Relaxed structures from a DFT study of the etch step *Al + *OH + HBr(g) → *Al-Br + H2O(g) (HBr turning OH into H2O; once the site has reacted with 1 HBr) on bare α-Al2O3(0001)

They can include metastable forms, forms that only their symmetry keeps from distorting, and reference structures, such as a clean host or a free molecule. Many lattices were held, and may come from another functional. Learned potentials proposed many of the starting structures, and made any amorphous part.

A slab (56 Al, 2 Br, 2 H and 84 O atoms), relaxed in r2SCAN+rVV10 with the first 35 atoms held:
144
Lattice="12.5758 0 0 -6.2879 10.891 0 0 0 25" pbc="T T F"
Al 0.001 0 6
Al 8.085 1.556 6
Al 3.594 3.112 6
Al -0.897 4.668 6
Al 7.187 6.224 6
Al 2.696 7.78 6
Al -1.796 9.335 6
O 11.002 0.59 6.137
O 1.299 1.069 6.137
O 3.871 1.453 6.137
O 6.511 2.146 6.137
O 9.383 2.625 6.137
O -0.621 3.009 6.137
O 2.019 3.702 6.137
O 4.892 4.181 6.137
O 7.464 4.565 6.137
O -2.472 5.258 6.137
O 0.401 5.737 6.137
O 2.972 6.121 6.137
O 5.612 6.814 6.137
O -4.091 7.293 6.137
O -1.519 7.677 6.137
O 1.121 8.369 6.137
O 3.994 8.848 6.137
O 6.565 9.233 6.137
O -3.37 9.925 6.137
O -0.498 10.404 6.137
O 2.074 10.789 6.137
Al 5.391 1.038 7.002
Al 0.899 2.594 7.002
Al 8.984 4.149 7.002
Al 4.492 5.705 7.002
Al 0.001 7.261 7.002
Al -4.491 8.817 7.002
Al 3.594 10.373 7.002
Al 2.697 0.519 7.273
Al 10.779 2.077 7.285
Al 6.293 3.631 7.28
Al 1.794 5.19 7.281
Al -2.693 6.739 7.277
Al 5.387 8.298 7.279
Al 0.902 9.856 7.283
O 4.273 0.064 8.283
O 6.794 0.564 8.278
O 9.599 0.934 8.284
O -0.21 1.621 8.283
O 2.295 2.122 8.272
O 5.102 2.488 8.274
O 7.873 3.181 8.275
O 10.381 3.678 8.271
O 0.622 4.047 8.29
O 3.369 4.739 8.279
O 5.887 5.234 8.276
O 8.693 5.602 8.279
O -1.109 6.286 8.278
O 1.406 6.785 8.285
O 4.201 7.16 8.286
O 6.967 7.839 8.282
O -3.09 8.328 8.263
O -0.276 8.704 8.269
O 2.485 9.401 8.284
O 4.998 9.892 8.285
O -4.781 10.264 8.276
Al 3.589 3.12 9.12
Al -0.001 0.001 9.162
Al 8.089 1.568 9.183
Al -0.904 4.669 9.168
Al 7.183 6.208 9.181
Al 2.691 7.787 9.187
Al -1.776 9.313 9.152
Al 5.418 1.037 9.602
Al 0.884 2.616 9.62
Al 8.981 4.156 9.587
Al 4.49 5.732 9.586
Al 0.011 7.257 9.592
Al -4.508 8.776 9.551
Al 3.59 10.383 9.59
O 3.825 1.696 10.436
O 6.7 2.055 10.447
O -0.639 3.24 10.445
O 4.718 4.099 10.435
O -3.194 9.754 10.399
O -0.688 10.288 10.438
O 8.369 0.116 10.48
O 11.2 0.493 10.464
O 1.156 0.982 10.466
O 9.2 2.544 10.479
O 2.205 3.558 10.536
O 7.466 4.78 10.476
O -2.302 5.158 10.474
O 0.225 5.639 10.477
O 2.983 6.321 10.501
O 5.789 6.721 10.479
O 8.297 7.194 10.473
O -1.501 7.886 10.471
O 1.3 8.263 10.488
O 3.817 8.763 10.486
O 6.613 9.463 10.505
Al 2.756 0.414 11.183
Al 10.781 2.099 11.461
Al 6.295 3.616 11.481
Al 1.77 5.163 11.526
Al -2.695 6.761 11.473
Al 5.392 8.32 11.488
Al 0.886 9.891 11.498
Al 3.664 3.189 11.647
Al 0.003 0.08 11.749
Al -0.895 4.685 11.732
Al -1.767 9.373 11.749
Al 8.048 1.556 11.773
Al 7.18 6.235 11.762
Al 2.688 7.79 11.766
O 4.052 0.083 12.459
O 5.067 2.655 12.546
O 6.886 0.478 12.597
O 9.6 1.156 12.608
O -0.374 1.589 12.587
O 7.681 3.098 12.626
O -2.001 3.577 12.639
O 0.6 4.242 12.616
O 3.193 4.593 12.647
O 6.043 5.122 12.609
O 8.705 5.82 12.621
O -1.302 6.214 12.608
O 1.574 6.675 12.642
O 4.215 7.373 12.636
O 6.8 7.786 12.622
O -2.925 8.283 12.593
O -0.282 8.938 12.637
O 2.301 9.326 12.626
O 5.192 9.827 12.622
O -4.71 10.59 12.613
Al -4.494 8.881 12.742
Al 8.988 4.16 12.796
Al 4.471 5.709 12.807
Al -0.002 7.275 12.799
Al 3.601 10.394 12.797
Al 5.345 1.048 13.173
H 1.996 0.977 13.369
O 2.164 1.99 13.472
Al 0.41 2.802 13.53
H 2.811 2.084 14.211
Br 4.826 1.175 15.43
Br 0 2.954 15.752

A slab (56 Al, 2 Br, 2 H and 84 O atoms), relaxed in r2SCAN+rVV10 with the first 35 atoms held:
144
Lattice="12.5758 0 0 -6.2879 10.891 0 0 0 25" pbc="T T F"
Al 0.001 0 6
Al 8.085 1.556 6
Al 3.594 3.112 6
Al -0.897 4.668 6
Al 7.187 6.224 6
Al 2.696 7.78 6
Al -1.796 9.335 6
O 11.002 0.59 6.137
O 1.299 1.069 6.137
O 3.871 1.453 6.137
O 6.511 2.146 6.137
O 9.383 2.625 6.137
O -0.621 3.009 6.137
O 2.019 3.702 6.137
O 4.892 4.181 6.137
O 7.464 4.565 6.137
O -2.472 5.258 6.137
O 0.401 5.737 6.137
O 2.972 6.121 6.137
O 5.612 6.814 6.137
O -4.091 7.293 6.137
O -1.519 7.677 6.137
O 1.121 8.369 6.137
O 3.994 8.848 6.137
O 6.565 9.233 6.137
O -3.37 9.925 6.137
O -0.498 10.404 6.137
O 2.074 10.789 6.137
Al 5.391 1.038 7.002
Al 0.899 2.594 7.002
Al 8.984 4.149 7.002
Al 4.492 5.705 7.002
Al 0.001 7.261 7.002
Al -4.491 8.817 7.002
Al 3.594 10.373 7.002
Al 2.69 0.52 7.276
Al 10.783 2.075 7.284
Al 6.291 3.636 7.282
Al 1.796 5.19 7.281
Al -2.696 6.739 7.281
Al 5.389 8.297 7.284
Al 0.903 9.851 7.282
O 4.282 0.057 8.283
O 6.794 0.565 8.288
O 9.604 0.932 8.281
O -0.208 1.619 8.28
O 2.309 2.114 8.278
O 5.1 2.481 8.273
O 7.858 3.161 8.298
O 10.374 3.674 8.274
O 0.616 4.046 8.28
O 3.374 4.739 8.269
O 5.892 5.227 8.275
O 8.688 5.595 8.281
O -1.116 6.293 8.278
O 1.395 6.795 8.274
O 4.206 7.16 8.278
O 6.974 7.842 8.277
O -3.092 8.332 8.273
O -0.288 8.727 8.291
O 2.484 9.401 8.281
O 5 9.897 8.285
O -4.774 10.265 8.276
Al 3.59 3.135 9.149
Al 0.01 0 9.178
Al 8.109 1.541 9.191
Al -0.904 4.669 9.168
Al 7.179 6.22 9.181
Al 2.696 7.781 9.179
Al -1.81 9.316 9.176
Al 5.39 1.04 9.512
Al 0.89 2.603 9.605
Al 8.974 4.15 9.588
Al 4.493 5.721 9.607
Al 0.008 7.267 9.585
Al -4.507 8.796 9.571
Al 3.614 10.37 9.59
O -0.635 3.23 10.443
O 4.711 4.077 10.43
O -3.193 9.791 10.443
O 8.393 0.11 10.472
O 11.198 0.489 10.484
O 1.134 0.97 10.457
O 3.894 1.642 10.489
O 6.615 1.997 10.546
O 9.184 2.528 10.485
O 2.216 3.564 10.473
O 7.463 4.769 10.486
O -2.306 5.152 10.472
O 0.217 5.648 10.462
O 2.964 6.339 10.452
O 5.805 6.715 10.459
O 8.302 7.198 10.478
O -1.502 7.907 10.477
O 1.298 8.268 10.482
O 3.821 8.754 10.482
O 6.59 9.445 10.486
O -0.683 10.376 10.532
Al 2.684 0.464 11.356
Al 10.818 2.09 11.486
Al 6.27 3.668 11.515
Al 1.8 5.183 11.47
Al -2.701 6.744 11.475
Al 5.392 8.289 11.488
Al 0.942 9.846 11.507
Al 3.615 3.182 11.7
Al -0.884 4.667 11.735
Al 0.014 0.039 11.769
Al 8.122 1.557 11.791
Al 7.158 6.225 11.766
Al 2.722 7.754 11.762
Al -1.793 9.341 11.785
Al 5.439 1.044 12.239
O 4.072 0.034 12.558
O 6.994 0.437 12.606
O 9.647 1.142 12.632
O -0.338 1.575 12.618
O 5.08 2.687 12.589
O 7.688 3.093 12.623
O -2.008 3.571 12.623
O 0.634 4.236 12.56
O 3.2 4.655 12.58
O 6.022 5.137 12.626
O 8.695 5.818 12.621
O -1.297 6.195 12.605
O 1.579 6.667 12.625
O 4.233 7.333 12.619
O 6.787 7.755 12.634
O -2.92 8.24 12.624
O -0.27 8.92 12.626
O 2.328 9.288 12.63
O 5.196 9.795 12.631
O -4.737 10.502 12.607
O 2.445 2.033 12.679
Al 8.989 4.162 12.767
Al 0.005 7.259 12.765
Al -4.497 8.83 12.752
Al 3.616 10.369 12.788
Al 4.465 5.699 13.085
Al 0.817 2.683 13.239
H 2.928 1.593 13.401
H 2.885 4.368 15.338
Br 1.324 2.918 15.525
Br 4.011 5.362 15.545

A slab (56 Al, 2 Br, 2 H and 84 O atoms), relaxed in r2SCAN+rVV10 with the first 35 atoms held:
144
Lattice="12.5758 0 0 -6.2879 10.891 0 0 0 25" pbc="T T F"
Al 0.001 0 6
Al 8.085 1.556 6
Al 3.594 3.112 6
Al -0.897 4.668 6
Al 7.187 6.224 6
Al 2.696 7.78 6
Al -1.796 9.335 6
O 11.002 0.59 6.137
O 1.299 1.069 6.137
O 3.871 1.453 6.137
O 6.511 2.146 6.137
O 9.383 2.625 6.137
O -0.621 3.009 6.137
O 2.019 3.702 6.137
O 4.892 4.181 6.137
O 7.464 4.565 6.137
O -2.472 5.258 6.137
O 0.401 5.737 6.137
O 2.972 6.121 6.137
O 5.612 6.814 6.137
O -4.091 7.293 6.137
O -1.519 7.677 6.137
O 1.121 8.369 6.137
O 3.994 8.848 6.137
O 6.565 9.233 6.137
O -3.37 9.925 6.137
O -0.498 10.404 6.137
O 2.074 10.789 6.137
Al 5.391 1.038 7.002
Al 0.899 2.594 7.002
Al 8.984 4.149 7.002
Al 4.492 5.705 7.002
Al 0.001 7.261 7.002
Al -4.491 8.817 7.002
Al 3.594 10.373 7.002
Al 2.691 0.52 7.277
Al 10.783 2.075 7.284
Al 6.291 3.635 7.281
Al 1.796 5.189 7.282
Al -2.695 6.739 7.281
Al 5.389 8.297 7.282
Al 0.903 9.851 7.281
O 4.281 0.058 8.284
O 6.792 0.565 8.287
O 9.602 0.932 8.278
O -0.209 1.619 8.277
O 2.31 2.116 8.28
O 5.099 2.483 8.277
O 7.858 3.163 8.295
O 10.374 3.675 8.273
O 0.617 4.047 8.281
O 3.375 4.738 8.272
O 5.891 5.227 8.276
O 8.689 5.596 8.28
O -1.114 6.292 8.28
O 1.396 6.794 8.276
O 4.206 7.159 8.279
O 6.974 7.841 8.276
O -3.092 8.332 8.273
O -0.288 8.726 8.29
O 2.483 9.4 8.279
O 4.999 9.896 8.281
O -4.774 10.264 8.274
Al 0.008 0.001 9.174
Al 8.107 1.543 9.188
Al 3.589 3.135 9.157
Al -0.903 4.668 9.172
Al 7.179 6.219 9.178
Al 2.696 7.781 9.178
Al -1.807 9.317 9.178
Al 5.389 1.04 9.516
Al 0.891 2.603 9.61
Al 8.977 4.151 9.586
Al 4.491 5.72 9.603
Al 0.008 7.263 9.587
Al -4.504 8.798 9.569
Al 3.61 10.371 9.585
O 1.136 0.966 10.449
O -0.635 3.234 10.438
O 4.708 4.081 10.443
O -3.194 9.792 10.445
O 8.389 0.11 10.469
O 11.194 0.484 10.472
O 3.893 1.644 10.497
O 6.617 2 10.541
O 9.183 2.529 10.481
O 2.218 3.566 10.482
O 7.464 4.771 10.482
O -2.305 5.152 10.473
O 0.219 5.646 10.47
O 2.967 6.336 10.461
O 5.803 6.713 10.461
O 8.302 7.199 10.479
O -1.501 7.905 10.477
O 1.298 8.267 10.482
O 3.818 8.755 10.476
O 6.59 9.443 10.482
O -0.684 10.372 10.528
Al 2.68 0.468 11.364
Al 10.817 2.088 11.478
Al 6.272 3.664 11.508
Al 1.794 5.176 11.487
Al -2.695 6.741 11.475
Al 5.394 8.297 11.478
Al 0.938 9.848 11.504
Al 3.604 3.176 11.718
Al -0.877 4.659 11.744
Al 0.012 0.042 11.762
Al 8.118 1.558 11.787
Al 7.17 6.228 11.758
Al 2.715 7.76 11.756
Al -1.795 9.341 11.784
Al 5.432 1.045 12.264
O 4.069 0.03 12.562
O 6.99 0.439 12.605
O 9.641 1.143 12.626
O -0.351 1.574 12.584
O 5.081 2.692 12.595
O 7.687 3.093 12.62
O -2.009 3.567 12.619
O 0.637 4.223 12.579
O 3.204 4.656 12.606
O 6.04 5.136 12.624
O 8.699 5.817 12.622
O -1.295 6.192 12.608
O 1.582 6.67 12.63
O 4.232 7.351 12.612
O 6.787 7.753 12.634
O -2.921 8.237 12.623
O -0.27 8.919 12.625
O 2.327 9.292 12.628
O 5.195 9.795 12.623
O -4.741 10.502 12.601
O 2.429 2.039 12.693
Al -4.497 8.832 12.738
Al 8.991 4.159 12.761
Al 0.005 7.257 12.769
Al 3.617 10.373 12.78
Al 4.481 5.713 13.012
Al 0.779 2.666 13.289
H 2.892 1.606 13.431
Br 4.107 5.488 15.536
Br 1.062 2.624 15.565
H 5.168 6.362 15.929

A slab (56 Al, 2 Br, 2 H and 84 O atoms), relaxed in r2SCAN+rVV10 with the first 35 atoms held:
144
Lattice="12.5758 0 0 -6.2879 10.891 0 0 0 25" pbc="T T F"
Al 0.001 0 6
Al 8.085 1.556 6
Al 3.594 3.112 6
Al -0.897 4.668 6
Al 7.187 6.224 6
Al 2.696 7.78 6
Al -1.796 9.335 6
O 11.002 0.59 6.137
O 1.299 1.069 6.137
O 3.871 1.453 6.137
O 6.511 2.146 6.137
O 9.383 2.625 6.137
O -0.621 3.009 6.137
O 2.019 3.702 6.137
O 4.892 4.181 6.137
O 7.464 4.565 6.137
O -2.472 5.258 6.137
O 0.401 5.737 6.137
O 2.972 6.121 6.137
O 5.612 6.814 6.137
O -4.091 7.293 6.137
O -1.519 7.677 6.137
O 1.121 8.369 6.137
O 3.994 8.848 6.137
O 6.565 9.233 6.137
O -3.37 9.925 6.137
O -0.498 10.404 6.137
O 2.074 10.789 6.137
Al 5.391 1.038 7.002
Al 0.899 2.594 7.002
Al 8.984 4.149 7.002
Al 4.492 5.705 7.002
Al 0.001 7.261 7.002
Al -4.491 8.817 7.002
Al 3.594 10.373 7.002
Al 2.696 0.519 7.276
Al 10.78 2.076 7.284
Al 6.29 3.63 7.28
Al 1.795 5.188 7.281
Al -2.694 6.741 7.28
Al 5.389 8.298 7.28
Al 0.9 9.855 7.282
O 4.278 0.062 8.278
O 6.793 0.561 8.28
O 9.594 0.934 8.285
O -0.216 1.621 8.277
O 2.295 2.119 8.269
O 5.105 2.489 8.274
O 7.872 3.178 8.278
O 10.38 3.676 8.275
O 0.615 4.047 8.283
O 3.377 4.735 8.277
O 5.891 5.23 8.279
O 8.695 5.602 8.279
O -1.11 6.286 8.282
O 1.404 6.785 8.283
O 4.204 7.158 8.282
O 6.971 7.839 8.279
O -3.088 8.335 8.274
O -0.281 8.708 8.276
O 2.482 9.4 8.283
O 4.994 9.896 8.281
O -4.778 10.263 8.274
Al 3.588 3.112 9.14
Al 0.001 0.002 9.168
Al 8.085 1.563 9.179
Al -0.902 4.666 9.177
Al 7.186 6.217 9.177
Al 2.695 7.783 9.18
Al -1.784 9.327 9.163
Al 5.401 1.039 9.595
Al 0.887 2.607 9.603
Al 8.986 4.151 9.58
Al 4.491 5.712 9.579
Al 0.006 7.256 9.583
Al -4.499 8.8 9.562
Al 3.594 10.38 9.584
O 1.122 0.968 10.441
O 3.852 1.673 10.436
O -3.191 9.795 10.439
O 8.372 0.109 10.484
O 11.185 0.485 10.477
O 6.697 2.041 10.462
O 9.201 2.539 10.485
O -0.629 3.232 10.455
O 2.207 3.575 10.486
O 4.714 4.087 10.456
O 7.475 4.773 10.478
O -2.301 5.15 10.479
O 0.222 5.639 10.481
O 2.985 6.325 10.485
O 5.787 6.704 10.476
O 8.301 7.2 10.475
O -1.5 7.886 10.478
O 1.293 8.258 10.486
O 3.81 8.76 10.479
O 6.59 9.444 10.479
O -0.685 10.3 10.464
Al 2.698 0.479 11.304
Al 10.798 2.089 11.479
Al 6.29 3.618 11.472
Al 1.789 5.167 11.492
Al -2.687 6.749 11.474
Al 5.394 8.311 11.474
Al 0.892 9.872 11.484
Al 3.62 3.138 11.686
Al 0.013 0.042 11.755
Al 8.077 1.558 11.761
Al -0.882 4.659 11.754
Al 7.185 6.225 11.756
Al 2.691 7.782 11.758
Al -1.785 9.367 11.751
O 4.074 0.048 12.557
O 6.944 0.463 12.631
O 9.61 1.148 12.619
O -0.365 1.563 12.606
O 2.424 2.016 12.635
O 5.089 2.671 12.58
O 7.679 3.084 12.628
O -2.01 3.565 12.633
O 0.63 4.222 12.616
O 3.201 4.617 12.619
O 6.059 5.111 12.613
O 8.708 5.818 12.618
O -1.293 6.194 12.615
O 1.576 6.668 12.626
O 4.216 7.373 12.622
O 6.789 7.757 12.617
O -2.912 8.256 12.607
O -0.283 8.939 12.636
O 2.297 9.313 12.622
O 5.188 9.803 12.617
O -4.73 10.512 12.586
Al 8.985 4.154 12.737
Al 0 7.272 12.743
Al -4.494 8.837 12.721
Al 4.486 5.711 12.752
Al 3.603 10.379 12.751
Al 5.396 1.05 13.028
Al 0.805 2.641 13.236
H 2.811 1.466 13.335
H 3.405 1.755 15.429
Br 4.84 1.229 15.541
Br 1.406 2.384 15.522

A slab (56 Al, 2 Br and 83 O atoms), relaxed in r2SCAN+rVV10 with the first 35 atoms held:
141
Lattice="12.5758 0 0 -6.2879 10.891 0 0 0 25" pbc="T T F"
Al 0.001 0 6
Al 8.085 1.556 6
Al 3.594 3.112 6
Al -0.897 4.668 6
Al 7.187 6.224 6
Al 2.696 7.78 6
Al -1.796 9.335 6
O 11.002 0.59 6.137
O 1.299 1.069 6.137
O 3.871 1.453 6.137
O 6.511 2.146 6.137
O 9.383 2.625 6.137
O -0.621 3.009 6.137
O 2.019 3.702 6.137
O 4.892 4.181 6.137
O 7.464 4.565 6.137
O -2.472 5.258 6.137
O 0.401 5.737 6.137
O 2.972 6.121 6.137
O 5.612 6.814 6.137
O -4.091 7.293 6.137
O -1.519 7.677 6.137
O 1.121 8.369 6.137
O 3.994 8.848 6.137
O 6.565 9.233 6.137
O -3.37 9.925 6.137
O -0.498 10.404 6.137
O 2.074 10.789 6.137
Al 5.391 1.038 7.002
Al 0.899 2.594 7.002
Al 8.984 4.149 7.002
Al 4.492 5.705 7.002
Al 0.001 7.261 7.002
Al -4.491 8.817 7.002
Al 3.594 10.373 7.002
Al 2.697 0.517 7.276
Al 10.781 2.073 7.282
Al 6.292 3.633 7.282
Al 1.797 5.191 7.28
Al -2.695 6.743 7.277
Al 5.388 8.298 7.28
Al 0.9 9.856 7.283
O 4.275 0.069 8.282
O 6.793 0.564 8.277
O 9.596 0.938 8.282
O -0.211 1.622 8.285
O 2.294 2.123 8.274
O 5.103 2.488 8.278
O 7.876 3.182 8.277
O 10.38 3.68 8.269
O 0.626 4.045 8.288
O 3.369 4.737 8.28
O 5.89 5.236 8.276
O 8.696 5.603 8.283
O -1.114 6.284 8.279
O 1.403 6.785 8.283
O 4.2 7.157 8.286
O 6.97 7.84 8.279
O -3.089 8.331 8.264
O -0.279 8.704 8.27
O 2.482 9.398 8.284
O 4.994 9.891 8.276
O -4.778 10.266 8.273
Al 3.589 3.116 9.116
Al -0.897 4.664 9.14
Al 8.083 1.563 9.176
Al 7.182 6.219 9.184
Al 2.69 7.78 9.19
Al -1.78 9.321 9.161
Al 6.29 10.882 9.168
Al 5.41 1.039 9.615
Al 0.893 2.608 9.626
Al 8.973 4.167 9.58
Al 4.491 5.736 9.59
Al 0.01 7.268 9.592
Al -4.505 8.789 9.563
Al 3.588 10.366 9.58
O 11.196 0.478 10.441
O 6.711 2.064 10.444
O -0.652 3.246 10.438
O 4.735 4.103 10.429
O -3.186 9.772 10.405
O -0.684 10.291 10.439
O 8.379 0.123 10.47
O 1.146 0.985 10.466
O 3.818 1.697 10.451
O 9.215 2.567 10.489
O 7.471 4.784 10.481
O -2.312 5.147 10.503
O 0.23 5.638 10.461
O 2.981 6.315 10.506
O 5.796 6.723 10.479
O 8.302 7.195 10.47
O -1.502 7.889 10.471
O 1.3 8.262 10.489
O 3.816 8.755 10.481
O 6.598 9.462 10.481
O 2.204 3.557 10.551
Al 2.732 0.409 11.256
Al 10.784 2.041 11.36
Al 6.311 3.621 11.492
Al -2.701 6.794 11.48
Al 5.401 8.328 11.485
Al 0.887 9.896 11.497
Al 3.707 3.204 11.626
Al 1.768 5.138 11.562
Al -0.881 4.746 11.667
Al 0.032 0.086 11.777
Al 8.045 1.556 11.771
Al 7.185 6.246 11.768
Al 2.693 7.783 11.765
Al -1.769 9.401 11.764
O 4.066 0.105 12.486
O 6.892 0.482 12.575
O 9.611 1.172 12.588
O -0.417 1.598 12.562
O 5.082 2.654 12.559
O 7.713 3.105 12.625
O 0.55 4.234 12.637
O 6.049 5.127 12.613
O 8.718 5.822 12.624
O -1.298 6.233 12.598
O 1.571 6.67 12.645
O 4.221 7.365 12.636
O 6.815 7.798 12.622
O -2.925 8.295 12.6
O -0.279 8.948 12.637
O 2.307 9.326 12.619
O 5.19 9.833 12.614
O -4.705 10.588 12.587
O -1.924 3.6 12.75
O 3.196 4.577 12.65
Al 9.017 4.167 12.78
Al 4.472 5.701 12.831
Al 0.003 7.292 12.815
Al -4.489 8.907 12.802
Al 3.601 10.402 12.793
Al 5.365 1.048 13.23
Al -0.299 3.01 13.528
Br 5.227 0.994 15.505
Br -0.211 2.922 15.764
